Relaxed point defects in NaTl4In5Se10 (I4/mcm)

Each is one defect in a periodic cell, named by the atoms that it adds and removes. Nearby atoms may have rearranged, and its site needn't be the most stable one. Unless it was free, the lattice is the bulk crystal's, which may come from another functional.

One interstitial Tl atom (In20Na4Se40Tl17, charge +2, atomic moments summing to 0.7 μB), relaxed in r2SCAN+rVV10:
81
Lattice="-7.9919 -7.9919 0 7.9919 -7.9919 0 -3.9959 -3.9959 17.1394" pbc="T T T"
Se -1.434 -13.308 0.08
Se 1.419 -10.595 0.083
Se -2.61 -9.424 0.081
Se 5.314 -9.425 0.08
Tl -7.988 -7.99 0.096
Se -5.316 -6.572 0.081
Se 2.599 -6.578 0.083
Se -1.422 -5.409 0.079
Se 1.427 -2.694 0.085
Tl -3.996 -12.016 1.843
In 0.004 -11.956 1.811
In -3.983 -8.032 1.812
Tl -0.023 -8.007 1.796
In 3.943 -8.001 1.81
In 0.003 -4.063 1.81
Tl -3.992 -4.02 1.764
Tl -0.015 -15.995 2.938
Se 1.396 -13.377 3.527
Se -1.405 -10.609 3.545
Se -5.379 -9.443 3.529
Se 2.564 -9.424 3.512
Se -2.605 -6.635 3.538
Se 1.386 -5.453 3.534
Se -1.407 -2.674 3.538
Se -2.656 -14.613 3.557
Tl -3.999 -4.029 5.062
Tl -0.028 -8.048 5.228
Tl -4.008 -12.045 5.267
In -0.028 -12.015 5.266
In 3.927 -8.052 5.265
In -3.991 -8.036 5.259
In 0 -4.08 5.266
Tl -8.073 -8.109 5.902
Se -1.422 -13.419 7
Se -6.585 -10.647 6.977
Se 1.411 -10.604 6.954
Se -2.601 -9.455 6.973
Se 5.331 -9.487 6.974
Se -5.428 -6.641 6.973
Se 2.569 -6.604 6.979
Se -1.45 -5.446 6.977
Na 3.839 -12.14 8.198
In -3.998 -8.048 8.649
Na 0.006 -8.019 8.62
In -3.971 -15.969 8.651
Na -4.049 -12.006 8.731
In -0.014 -11.966 8.652
In -0.042 -4.046 8.653
Na -7.862 -7.89 9.12
Se -2.562 -14.567 10.325
Se -6.583 -13.411 10.324
Se 1.421 -13.375 10.323
Se -1.409 -10.559 10.329
Se -9.339 -10.526 10.331
Se -5.417 -9.412 10.347
Se 2.576 -9.366 10.33
Se -2.585 -6.594 10.298
Tl 4.073 -11.903 11.417
In -4.008 -15.934 12.04
In -7.928 -11.956 12.04
In -0.006 -11.974 12.04
In -3.976 -8 12.034
Tl -3.97 -11.967 12.102
Tl 0.004 -7.965 12.058
Tl -0.016 -15.981 12.252
Se -1.351 -5.39 13.746
Se -2.6 -17.339 13.766
Se -5.389 -14.552 13.771
Se -1.396 -13.368 13.765
Se -6.564 -10.58 13.789
Se 1.377 -10.562 13.77
Se -2.596 -9.397 13.759
Se -5.399 -6.634 13.77
Tl -4.008 -4.025 14.391
Tl -0.003 -15.973 15.546
In -4 -15.939 15.492
In -7.949 -11.999 15.488
Tl -3.986 -11.994 15.532
In -0.024 -11.965 15.491
In -4.002 -8.044 15.491
Tl -0.006 -7.981 15.478

One interstitial In atom (In21Na4Se40Tl16, charge +3), loosely relaxed in r2SCAN+rVV10:
81
Lattice="-7.9919 -7.9919 0 7.9919 -7.9919 0 -3.9959 -3.9959 17.1394" pbc="T T T"
Se -1.366 -13.361 0.003
Se -2.597 -9.373 0.002
Se 5.379 -9.401 0.002
Se 2.576 -6.622 0.015
Se -1.405 -5.433 0.009
Se 1.37 -2.612 0.003
Tl -4.046 -12.05 1.548
Tl 0.101 -7.954 1.533
In 0.195 -12.093 1.64
Tl -8.023 -8.029 1.639
Tl -3.944 -3.959 1.611
In -4.123 -8.101 1.655
In 4.041 -7.954 1.706
In -0.053 -3.989 1.695
Se -2.508 -14.539 3.383
Se -1.481 -10.891 3.418
Se -5.536 -9.5 3.358
Se 1.408 -5.36 3.442
Se 1.471 -13.411 3.474
Se 2.721 -9.349 3.534
Se -2.824 -6.7 3.544
Se -1.451 -2.649 3.455
In -1.484 -8.637 4.64
Tl -0.104 -16.059 5.11
Tl -4.085 -12.013 5.095
In 0.044 -12.135 5.232
Tl 3.992 -11.959 5.23
In -4.613 -7.952 5.183
In 4.367 -8.045 5.154
Tl 0.989 -7.687 5.236
In -0.032 -3.992 5.184
Se -2.868 -9.384 6.753
Se 2.832 -6.575 6.827
Se -1.457 -13.41 6.927
Se -6.586 -10.595 6.873
Se 1.332 -10.546 6.868
Se -1.334 -5.511 6.876
Se 5.507 -9.502 6.961
Se -5.599 -6.459 7
Na -0.029 -15.973 8.599
In -0.046 -11.974 8.601
In 4.052 -8.125 8.626
In -4.051 -7.808 8.598
In -0.008 -4.014 8.572
Na -4.041 -11.935 8.675
Na -0.109 -7.961 8.749
Na 4.006 -11.938 8.751
Se -2.616 -14.566 10.219
Se -6.569 -13.401 10.234
Se -9.403 -10.581 10.232
Se -1.443 -10.535 10.241
Se -5.371 -9.379 10.177
Se 1.4 -13.355 10.258
Se 2.553 -9.415 10.263
Se -2.567 -6.535 10.255
Tl -0.006 -15.964 11.946
In -4.012 -15.96 11.971
In -7.992 -11.993 11.957
Tl -4.002 -11.967 11.96
In -0.017 -11.944 11.975
In -3.992 -7.997 11.961
Tl 0 -7.984 12.022
Tl 3.973 -11.965 12.059
Se -2.608 -17.347 13.692
Se -5.413 -14.558 13.688
Se -1.416 -13.382 13.667
Se -6.598 -10.571 13.667
Se 1.375 -10.574 13.721
Se -2.601 -9.382 13.694
Se -5.4 -6.605 13.677
Se -1.396 -5.381 13.699
Tl -0.009 -15.985 15.325
Tl -4.04 -11.964 15.283
In -4.008 -15.942 15.393
In -7.982 -11.96 15.394
In -0.023 -12.013 15.399
Tl 3.99 -11.965 15.399
In -4.021 -7.999 15.401
Tl -0.013 -7.943 15.353
Se -2.57 -14.541 17.131
Se -9.399 -10.577 17.136

One interstitial In atom (In21Na4Se40Tl16, charge +1), relaxed in r2SCAN+rVV10:
81
Lattice="-7.9919 -7.9919 0 7.9919 -7.9919 0 -3.9959 -3.9959 17.1394" pbc="T T T"
Tl 0.017 -8.018 1.156
In 0.009 -12.018 1.667
Tl 3.97 -12.002 1.664
Tl -8.012 -8.018 1.66
In -4.049 -8.026 1.662
In 4.005 -8.012 1.676
In -0.054 -4.018 1.669
Tl -4.046 -12.038 1.953
Se -2.574 -14.599 3.361
Se 1.395 -13.443 3.35
Se -1.352 -10.608 3.414
Se -5.454 -9.415 3.362
Se 2.565 -9.341 3.414
Se -2.609 -6.678 3.402
Se 1.308 -5.423 3.415
Se -1.423 -2.577 3.355
In -0.094 -8.003 4.212
Tl -3.992 -4.009 5.05
Tl -0.018 -15.989 5.121
In 0.053 -12.06 5.116
In -4.065 -8.06 5.119
In 4.018 -7.958 5.116
In -0.065 -3.947 5.119
Tl -3.991 -11.994 5.194
Se -1.404 -13.406 6.827
Se 1.559 -10.768 6.825
Se -6.606 -10.578 6.822
Se -2.744 -9.545 6.827
Se 5.382 -9.396 6.828
Se -5.405 -6.605 6.826
Se 2.731 -6.443 6.827
Se -1.547 -5.273 6.825
Tl 0.053 -8.04 7.082
Na -4.008 -11.995 8.524
In 0.011 -12.014 8.524
Na -8.003 -8.028 8.532
In -4.012 -8.012 8.523
In 4 -7.981 8.525
Na -3.979 -4.048 8.504
In -0.038 -3.977 8.514
Na -0.027 -7.945 9.901
Se -2.588 -14.555 10.206
Se -6.606 -13.35 10.209
Se 1.385 -13.427 10.225
Se -1.414 -10.599 10.196
Se -9.429 -10.545 10.193
Se -5.45 -9.404 10.198
Se 2.582 -9.376 10.212
Se -2.646 -6.575 10.217
Tl -4.025 -11.956 11.792
In -4.002 -15.96 11.92
Tl -0.043 -15.963 11.937
In -8.035 -11.954 11.916
In -0.02 -12 11.926
Tl 3.955 -11.954 11.925
In -4.067 -7.978 11.921
Tl -0.058 -7.999 12.729
Se -2.636 -17.384 13.649
Se -1.446 -13.39 13.641
Se -6.607 -10.582 13.64
Se -5.378 -14.553 13.662
Se 1.395 -10.645 13.676
Se -2.695 -9.411 13.655
Se -5.427 -6.575 13.66
Se -1.454 -5.324 13.664
Tl -4.033 -11.989 15.093
Tl -0.037 -15.998 15.337
In -4.022 -15.995 15.365
In -8.003 -11.956 15.363
In -0.025 -12.043 15.366
Tl 3.974 -11.995 15.391
In -4.055 -7.983 15.372
Tl -0.018 -7.989 15.823
Se -5.422 -17.372 17.093
Se -2.602 -14.61 17.09
Se -6.629 -13.396 17.082
Se 1.364 -13.421 17.094
Se -9.398 -10.584 17.095
Se -1.396 -10.611 17.092
Se -5.443 -9.402 17.089
Se -2.625 -6.632 17.098

One interstitial In atom (In21Na4Se40Tl16, charge +2, atomic moments summing to 0.7 μB), relaxed in r2SCAN+rVV10:
81
Lattice="-7.9919 -7.9919 0 7.9919 -7.9919 0 -3.9959 -3.9959 17.1394" pbc="T T T"
Se 1.398 -10.574 0.004
Se -2.615 -9.364 0.013
Se 2.574 -6.642 0.021
Se -1.409 -5.419 0.001
Tl -4.059 -12.061 1.561
In 0.134 -12.147 1.62
Tl 4.011 -11.969 1.637
Tl 0.092 -7.965 1.601
Tl -0.047 -16.021 1.662
In -4.15 -8.073 1.658
In 4.028 -7.996 1.721
In -0.058 -3.956 1.68
Se -1.517 -10.972 3.347
Se -2.532 -14.556 3.384
Se -5.539 -9.495 3.361
Se 1.392 -5.335 3.397
Se -1.472 -2.638 3.446
Se 1.46 -13.422 3.452
Se 2.705 -9.351 3.547
Se -2.893 -6.639 3.508
In -1.43 -8.635 4.572
Tl -0.104 -16.05 5.116
Tl -4.07 -12.008 5.099
In 0.032 -12.109 5.19
Tl 3.975 -11.958 5.219
In -4.561 -7.955 5.181
In 4.314 -8.015 5.192
In -0.038 -3.987 5.159
Tl 0.999 -7.563 5.373
Se 1.325 -10.528 6.845
Se -2.877 -9.382 6.773
Se -1.428 -13.398 6.912
Se -6.594 -10.599 6.862
Se -1.35 -5.497 6.865
Se 5.515 -9.506 6.956
Se -5.617 -6.485 6.994
Se 3.015 -6.458 6.974
Na -0.011 -15.972 8.588
In -0.019 -11.966 8.577
Na -4.007 -11.926 8.647
In -4.089 -7.86 8.595
In -0.006 -4.018 8.559
In -3.838 -16.084 8.667
Na 3.996 -11.94 8.728
Na -0.133 -7.974 8.703
Se -6.569 -13.409 10.227
Se -9.395 -10.59 10.233
Se -1.438 -10.541 10.226
Se -5.397 -9.4 10.221
Se -2.6 -6.549 10.237
Se -2.535 -14.568 10.31
Se 1.412 -13.347 10.254
Se 2.594 -9.4 10.252
In -3.996 -15.971 11.989
Tl 0.004 -15.971 11.972
In -7.98 -11.999 11.952
Tl -3.999 -11.975 11.971
In -0.024 -11.951 11.963
In -3.996 -7.996 11.964
Tl 0.005 -7.986 12.003
Tl 3.981 -11.964 12.054
Se -2.593 -17.364 13.698
Se -5.409 -14.567 13.691
Se -1.409 -13.375 13.677
Se -6.594 -10.587 13.676
Se 1.368 -10.569 13.698
Se -2.601 -9.382 13.692
Se -5.406 -6.602 13.673
Se -1.389 -5.397 13.68
Tl -4.03 -11.973 15.327
In -4.002 -15.959 15.389
Tl -0.005 -15.98 15.359
In -7.99 -11.977 15.389
In -0.013 -11.999 15.399
Tl 3.989 -11.977 15.397
In -4.027 -7.999 15.394
Tl -0.012 -7.949 15.366
Se -5.384 -17.411 17.081
Se 1.387 -13.396 17.127
Se -9.428 -10.585 17.1
Se -2.636 -6.586 17.111

Se in place of one Na atom (In20Na3Se41Tl16, charge +1), loosely relaxed in r2SCAN+rVV10:
80
Lattice="-7.9919 -7.9919 0 7.9919 -7.9919 0 -3.9959 -3.9959 17.1394" pbc="T T T"
Se -1.386 -13.347 0.041
Se 1.389 -10.553 0.038
Se 5.357 -9.379 0.019
Se -5.344 -6.618 0.022
Se -1.38 -5.45 0.031
Se 1.393 -2.652 0.037
Se -2.551 -9.382 0.051
Se 2.565 -6.613 0.063
Tl -7.977 -8.002 1.165
Tl -3.987 -4.005 1.493
Tl -3.983 -11.995 1.653
In 0.008 -11.954 1.76
In -3.96 -7.996 1.762
Tl 0.025 -7.998 1.777
In 3.996 -7.992 1.766
In 0.006 -4.055 1.755
Se -2.654 -14.452 3.434
Se 1.533 -13.315 3.416
Se -5.294 -9.52 3.438
Se -1.525 -2.695 3.403
Se -1.357 -10.64 3.576
Se 2.66 -9.354 3.567
Se -2.63 -6.625 3.558
Se 1.382 -5.346 3.576
Tl -7.976 -8.022 4.22
Tl -3.985 -4.005 5.034
Tl -3.992 -11.969 5.163
In 0.168 -12.011 5.195
In -3.998 -8.117 5.208
Tl 0.011 -8.002 5.179
In 4.005 -7.823 5.198
In -0.139 -3.971 5.196
Se -1.221 -13.535 6.936
Se -6.799 -10.403 6.921
Se 5.576 -9.162 6.935
Se -5.555 -6.745 6.913
Se 1.475 -10.592 6.967
Se -2.609 -9.443 6.996
Se 2.594 -6.524 6.975
Se -1.469 -5.389 6.959
Se -0.072 -15.923 7.234
Na -0.075 -7.953 8.622
Na -4.019 -4.125 8.574
In -0.105 -3.94 8.641
In -3.959 -15.866 8.669
In 0.097 -12.001 8.661
In -4.088 -8.075 8.654
Na -4.062 -11.941 8.792
Se 1.506 -13.356 10.34
Se -6.626 -13.346 10.253
Se -9.539 -10.63 10.338
Se -1.384 -10.608 10.269
Se 2.624 -9.375 10.257
Se -2.647 -6.603 10.252
Se -2.648 -14.439 10.362
Se -5.369 -9.524 10.353
Tl -0.025 -15.989 11.518
Tl 3.977 -11.984 11.898
In -4.019 -15.949 12.027
In -8.035 -11.989 12.019
In 0.018 -11.984 12.031
In -3.98 -8.036 12.023
Tl 0.008 -8.002 12.012
Tl -4.007 -11.991 12.139
Se -2.6 -17.348 13.724
Se -1.381 -13.399 13.718
Se -6.623 -10.582 13.71
Se -2.56 -9.39 13.744
Se -5.396 -6.639 13.723
Se -5.436 -14.592 13.753
Se 1.377 -10.56 13.757
Se -1.385 -5.432 13.753
Tl -3.993 -4.013 15.119
Tl -7.99 -7.995 15.181
In -7.947 -12.013 15.444
In -4.007 -8.025 15.449
Tl 0.001 -7.987 15.444
In -3.984 -15.963 15.452
Tl -4.001 -11.997 15.467
In -0.044 -11.976 15.451

Se in place of one Na atom (In20Na3Se41Tl16, charge +3), loosely relaxed in r2SCAN+rVV10:
80
Lattice="-7.9919 -7.9919 0 7.9919 -7.9919 0 -3.9959 -3.9959 17.1394" pbc="T T T"
Se -1.445 -13.316 0.038
Se 5.329 -9.43 0.02
Se -5.313 -6.543 0.023
Se 1.429 -10.601 0.076
Se -2.613 -9.424 0.104
Se 2.609 -6.57 0.1
Se -1.422 -5.395 0.077
Se 1.45 -2.681 0.054
Tl -7.964 -7.997 1.004
Tl -3.985 -3.994 1.523
Tl -3.996 -11.999 1.696
In -0.02 -11.982 1.763
In -4.004 -7.965 1.771
Tl 0.017 -8.004 1.752
In 4.015 -8.018 1.767
In 0.022 -4.026 1.773
Se 1.448 -13.435 3.448
Se -2.573 -14.511 3.464
Se -5.417 -9.447 3.472
Se -1.457 -2.583 3.459
Se -1.332 -10.618 3.574
Se 2.646 -9.335 3.568
Se -2.618 -6.656 3.562
Se 1.346 -5.37 3.583
Tl -0.024 -16.001 4.13
Tl -3.992 -4.019 4.964
Tl -4.003 -11.98 5.139
In 0.152 -12.003 5.212
In -3.989 -8.122 5.227
Tl 0.017 -8.007 5.227
In 4.004 -7.852 5.228
In -0.125 -3.983 5.232
Se -1.214 -13.546 6.921
Se -6.768 -10.419 6.924
Se 5.585 -9.191 6.921
Se -5.545 -6.746 6.912
Se 1.522 -10.627 6.954
Se -2.63 -9.485 6.987
Se 2.633 -6.485 6.975
Se -1.501 -5.367 6.965
Se -0.009 -15.937 7.073
Na -4.008 -4.112 8.505
Na -0.065 -7.944 8.636
In -3.917 -15.854 8.669
In 0.12 -12.02 8.661
In -4.085 -8.108 8.67
In -0.118 -3.934 8.661
Na -4.07 -11.949 8.795
Se 2.627 -9.35 10.243
Se -6.642 -13.361 10.258
Se -1.365 -10.605 10.254
Se -2.645 -6.623 10.256
Se -2.62 -14.44 10.381
Se 1.493 -13.389 10.358
Se -9.514 -10.598 10.362
Se -5.397 -9.513 10.379
Tl -0.031 -15.986 11.561
Tl 3.965 -11.976 11.81
In -4.023 -15.942 12.028
In -8.025 -11.988 12.034
In 0.01 -11.988 12.03
In -3.988 -8.031 12.038
Tl -0.001 -8.001 11.984
Tl -3.996 -11.98 12.107
Se -2.629 -17.368 13.741
Se -1.409 -13.368 13.746
Se -6.593 -10.61 13.743
Se -5.413 -14.559 13.767
Se 1.392 -10.571 13.76
Se -2.591 -9.413 13.771
Se -5.375 -6.604 13.751
Se -1.408 -5.41 13.773
Tl 3.989 -11.987 15.033
Tl -7.984 -7.994 15.096
Tl -0.002 -7.981 15.364
In -3.986 -15.954 15.465
In -7.953 -12.017 15.465
Tl -4.002 -11.999 15.48
In -0.039 -11.966 15.463
In -4.009 -8.017 15.472

Se in place of one Na atom (In20Na3Se41Tl16, charge -1), loosely relaxed in r2SCAN+rVV10:
80
Lattice="-7.9919 -7.9919 0 7.9919 -7.9919 0 -3.9959 -3.9959 17.1394" pbc="T T T"
Se 1.418 -10.637 0.034
Se 5.426 -9.408 0.049
Se -5.379 -6.639 0.022
Se 1.401 -2.619 0.033
Se -1.361 -13.439 0.06
Se 2.626 -6.642 0.066
Tl -3.951 -4.039 1.545
Tl -3.932 -12.04 1.719
In -3.941 -8.027 1.701
In 0.031 -4.096 1.704
In 0.048 -12.046 1.76
Tl -7.973 -8.081 1.806
Tl 0.044 -8.081 1.753
In 4.028 -8.029 1.789
Se -1.372 -10.629 3.443
Se -5.233 -9.482 3.427
Se 2.63 -9.483 3.445
Se -2.506 -6.644 3.389
Se 1.459 -5.475 3.408
Se -1.352 -2.732 3.444
Se 1.372 -13.435 3.534
Se -2.548 -14.714 3.552
Tl -3.936 -4.162 5.03
Tl -4.022 -12.134 5.138
Tl -7.746 -8.217 5.142
In -3.852 -8.048 5.144
In 0.083 -11.904 5.188
In 4.089 -8.213 5.243
Tl 0.102 -8.023 5.167
In 0.062 -4.115 5.158
Se 1.551 -10.508 6.827
Se -5.305 -6.643 6.83
Se -6.515 -10.696 6.865
Se 5.233 -9.855 6.947
Se -2.481 -9.434 6.894
Se 2.687 -6.671 6.873
Se -1.326 -5.526 6.884
Se -1.511 -12.815 7.173
Se -1.354 -15.195 7.419
Na -3.91 -4.24 8.532
In -3.788 -15.945 8.601
In -3.972 -8.071 8.552
Na 0.136 -7.719 8.627
In -0.059 -3.95 8.551
Na -4.252 -12.031 8.695
In 0.229 -11.574 8.749
Se -9.614 -10.705 10.209
Se -5.3 -9.526 10.247
Se 2.597 -9.294 10.246
Se -2.629 -6.594 10.244
Se -6.664 -13.331 10.283
Se 1.523 -13.182 10.281
Se -1.359 -10.425 10.42
Se -2.897 -14.269 10.465
Tl -0.162 -15.851 10.61
In -8.127 -11.942 11.975
Tl 3.926 -11.895 12.04
In -4.018 -8.011 11.969
Tl -0.041 -7.938 12.037
In -4.145 -15.875 12.06
In 0.017 -11.936 12.066
Tl -4.081 -11.913 12.159
Se -2.633 -17.299 13.662
Se -1.363 -13.383 13.724
Se -6.696 -10.536 13.652
Se -2.592 -9.338 13.734
Se -5.425 -6.606 13.663
Se -1.441 -5.388 13.735
Se 1.402 -10.552 13.805
Se -5.485 -14.559 13.867
Tl -0.018 -15.985 15.104
In -7.974 -11.988 15.403
In -4.021 -7.935 15.414
Tl -3.972 -3.989 15.448
In -4.004 -16.008 15.466
Tl -3.967 -11.975 15.472
In 0.019 -12.025 15.475
Tl -0.02 -8.004 15.462
Se -6.561 -13.397 17.103
Se -5.377 -9.421 17.094

Se in place of one Na atom (In20Na3Se41Tl16, charge -3), relaxed in r2SCAN+rVV10:
80
Lattice="-7.9919 -7.9919 0 7.9919 -7.9919 0 -3.9959 -3.9959 17.1394" pbc="T T T"
Se -1.382 -13.352 0.035
Se 5.41 -9.36 0.015
Se 2.611 -6.559 -0.001
Se 1.426 -2.587 0.025
Tl 4.007 -11.97 1.567
In 0.011 -11.905 1.719
In -3.958 -7.971 1.684
Tl 0.018 -7.968 1.655
In 4.009 -7.95 1.718
In 0.007 -4.009 1.7
Tl -3.984 -11.95 1.778
Tl 0.04 -15.931 2.088
Se -2.476 -6.577 3.323
Se -2.612 -14.563 3.425
Se 1.372 -13.282 3.423
Se -1.382 -10.494 3.428
Se -5.354 -9.298 3.419
Se 2.564 -9.315 3.418
Se 1.383 -5.437 3.409
Se -1.335 -2.586 3.407
Tl 4.022 -11.841 5.011
Tl -4.03 -11.858 5.133
In -3.895 -7.873 5.098
In -0.002 -4.031 5.14
In -0.07 -11.96 5.192
Tl 0.081 -8 5.221
In 4.011 -7.959 5.167
Tl 0.015 -15.931 5.722
Se -5.195 -6.182 6.501
Se -1.739 -13.292 6.669
Se -1.438 -5.414 6.834
Se -6.543 -10.721 6.86
Se 5.293 -9.478 6.867
Se 2.568 -6.605 6.875
Se -3.003 -9.367 7.009
Se 1.26 -10.813 7.1
In -4.825 -7.914 8.53
In 0.08 -12.809 8.592
Na -3.968 -11.958 8.559
Na 3.951 -12.023 8.585
Na -0.646 -8.567 8.561
In 3.964 -8.022 8.572
Se -7.561 -7.565 8.563
In -0.038 -4.033 8.552
Se -2.837 -6.731 10.022
Se -1.371 -10.974 10.11
Se -6.616 -13.43 10.246
Se -2.72 -14.525 10.264
Se -9.481 -10.698 10.261
Se 2.596 -9.427 10.295
Se -5.306 -9.745 10.454
Se 1.794 -13.182 10.622
Tl -7.928 -7.992 11.41
In -3.968 -8.08 11.929
Tl 0.006 -7.934 11.894
In -4.014 -15.982 11.986
In -7.962 -11.983 11.96
Tl -3.866 -12.032 11.983
In 0.103 -11.881 12.027
Tl -3.876 -3.972 12.153
Se -2.575 -17.32 13.719
Se -5.432 -14.602 13.714
Se -1.302 -13.345 13.713
Se -6.578 -10.609 13.701
Se -2.501 -9.382 13.697
Se -5.293 -6.631 13.695
Se -1.331 -5.442 13.702
Se 1.417 -10.467 13.795
Tl -7.938 -7.954 15.063
Tl -3.949 -11.986 15.336
In -4.007 -15.981 15.422
In -7.957 -11.987 15.403
In 0.032 -11.948 15.442
In -3.91 -7.984 15.403
Tl 0.022 -7.974 15.458
Tl -3.972 -3.996 15.593
Se -2.583 -14.564 17.097
Se -6.561 -13.378 17.122
Se -9.356 -10.58 17.109
Se -5.359 -9.374 17.089

Se in place of one Na atom (In20Na3Se41Tl16, charge -2, atomic moments summing to 0.6 μB), relaxed in r2SCAN+rVV10:
80
Lattice="-7.9919 -7.9919 0 7.9919 -7.9919 0 -3.9959 -3.9959 17.1394" pbc="T T T"
Se -1.413 -13.378 0.023
Se 5.384 -9.388 0.006
Se 1.423 -2.605 0.022
Tl 3.979 -11.966 1.553
In -0.01 -11.926 1.696
In -3.978 -7.962 1.689
Tl 0.012 -7.961 1.667
In 4.018 -7.95 1.717
In -0.018 -3.989 1.716
Tl -4.005 -11.951 1.761
Tl 0.035 -15.923 2.026
Se -2.477 -6.551 3.302
Se -2.588 -14.568 3.429
Se 1.348 -13.292 3.429
Se -1.399 -10.47 3.372
Se 2.565 -9.303 3.423
Se 1.375 -5.398 3.431
Se -1.323 -2.529 3.432
Se -5.379 -9.255 3.452
Tl 4.031 -11.844 4.958
In -0.087 -11.897 5.135
Tl -4.047 -11.828 5.108
In -3.844 -7.869 5.089
In 4.017 -7.95 5.163
Tl 0.078 -7.937 5.212
In 0.021 -3.957 5.163
Tl 0.052 -15.843 5.832
Se -5.152 -6.222 6.56
Se -1.726 -13.24 6.653
Se -1.416 -5.369 6.839
Se -6.526 -10.656 6.919
Se 5.306 -9.455 6.879
Se 2.58 -6.575 6.867
Se 1.288 -10.72 7.008
Se -2.876 -9.36 6.973
In 0.003 -12.523 8.521
In -4.622 -7.922 8.532
Na -3.949 -3.986 8.48
Na -4.043 -12.011 8.556
Na -0.534 -8.488 8.57
In 3.942 -8.013 8.572
In -0.011 -4.03 8.574
Se 0.506 -15.272 8.809
Se -2.747 -6.727 10.088
Se -1.391 -10.907 10.155
Se -2.736 -14.563 10.296
Se -6.612 -13.459 10.252
Se -9.461 -10.695 10.282
Se 2.56 -9.459 10.252
Se -5.298 -9.705 10.397
Se 1.811 -13.199 10.465
Tl -7.998 -8.125 11.581
In -3.944 -8.11 11.944
Tl 0.012 -8.008 11.919
In -4.061 -16.039 11.975
Tl -3.932 -12.088 11.999
In -7.97 -12.041 11.973
In 0.074 -11.985 12.003
Tl -3.855 -4.051 12.123
Se -2.623 -17.398 13.696
Se -5.446 -14.643 13.713
Se -1.333 -13.407 13.692
Se -6.582 -10.655 13.703
Se 1.413 -10.568 13.741
Se -2.519 -9.433 13.712
Se -5.306 -6.667 13.681
Se -1.367 -5.461 13.706
Tl -7.944 -8.004 15.101
In -4.017 -16.03 15.41
In -7.988 -12.011 15.411
Tl -3.978 -12.016 15.378
In 0.002 -11.99 15.423
In -3.916 -8.007 15.407
Tl 0.016 -8.011 15.436
Tl -4.005 -4.038 15.605
Se -2.592 -14.6 17.074
Se -6.592 -13.392 17.133
Se -9.373 -10.579 17.104
Se -1.384 -10.574 17.125
Se -5.373 -9.369 17.103

Se in place of one Tl atom (In20Na4Se41Tl15, charge +1), relaxed in r2SCAN+rVV10:
80
Lattice="-7.9919 -7.9919 0 7.9919 -7.9919 0 -3.9959 -3.9959 17.1394" pbc="T T T"
Se -1.519 -13.298 0.036
Se 5.33 -9.504 0.012
Se 1.518 -2.663 0.031
Se -1.377 -5.325 0.123
Se 1.394 -10.653 0.155
Se -2.66 -9.37 0.153
Se 2.673 -6.606 0.16
Tl -0.002 -15.962 0.797
Tl -3.995 -4.005 1.587
Tl -4.004 -11.973 1.771
In -0.09 -12.035 1.802
In 4.049 -8.108 1.789
Tl -0.014 -7.993 1.754
In -4.092 -7.902 1.774
In 0.095 -3.947 1.781
Se -1.414 -10.607 3.533
Se 2.578 -9.411 3.501
Se -5.592 -9.243 3.547
Se -2.624 -6.621 3.511
Se 1.376 -5.397 3.524
Se -2.435 -14.798 3.601
Se 1.194 -13.582 3.575
Se -1.247 -2.436 3.564
Se -0.064 -16.032 3.815
Tl -4.054 -4.066 5.043
Tl -0.031 -8.031 5.207
Tl -4.028 -12.034 5.271
In -0.127 -12.037 5.293
In 3.974 -8.146 5.295
In -4.034 -7.943 5.267
In 0.077 -3.987 5.288
Se 1.385 -10.635 6.909
Se -2.634 -9.395 6.926
Se 2.606 -6.638 6.934
Se -1.407 -5.377 6.928
Na -0.03 -16.002 6.975
Se -1.524 -13.381 7.022
Se -6.492 -10.615 6.981
Se 5.359 -9.53 6.998
Se -5.393 -6.51 6.967
Na 3.944 -12.005 8.326
In -7.987 -11.977 8.643
In -4.026 -7.98 8.642
Na 0.054 -7.935 8.635
In -3.942 -15.983 8.659
In -0.014 -12 8.653
Na -3.975 -11.928 8.722
Se -2.621 -14.501 10.326
Se -6.571 -13.404 10.298
Se 1.455 -13.338 10.327
Se -9.402 -10.599 10.328
Se -1.373 -10.535 10.319
Se -5.338 -9.455 10.324
Se 2.588 -9.363 10.337
Se -2.558 -6.599 10.301
Tl -7.968 -7.972 11.638
Tl -3.962 -3.976 11.706
In -4.013 -15.905 12.044
In -7.951 -11.978 12.026
In 0.025 -11.951 12.042
In -3.929 -8.044 12.026
Tl 0.031 -7.977 12.028
Tl -3.964 -11.97 12.069
Se -2.596 -17.313 13.738
Se -6.537 -10.592 13.746
Se -5.345 -6.628 13.718
Se -5.377 -14.531 13.808
Se -1.394 -13.346 13.755
Se 1.399 -10.563 13.784
Se -2.568 -9.419 13.794
Se -1.333 -5.388 13.762
Tl -3.944 -3.996 14.874
Tl -7.964 -7.968 15.153
Tl 0.022 -7.968 15.402
In -3.983 -15.967 15.493
In -7.923 -11.972 15.469
Tl -3.962 -11.981 15.499
In -0.007 -11.965 15.484
In -3.982 -7.998 15.473
Se -9.305 -10.463 17.123
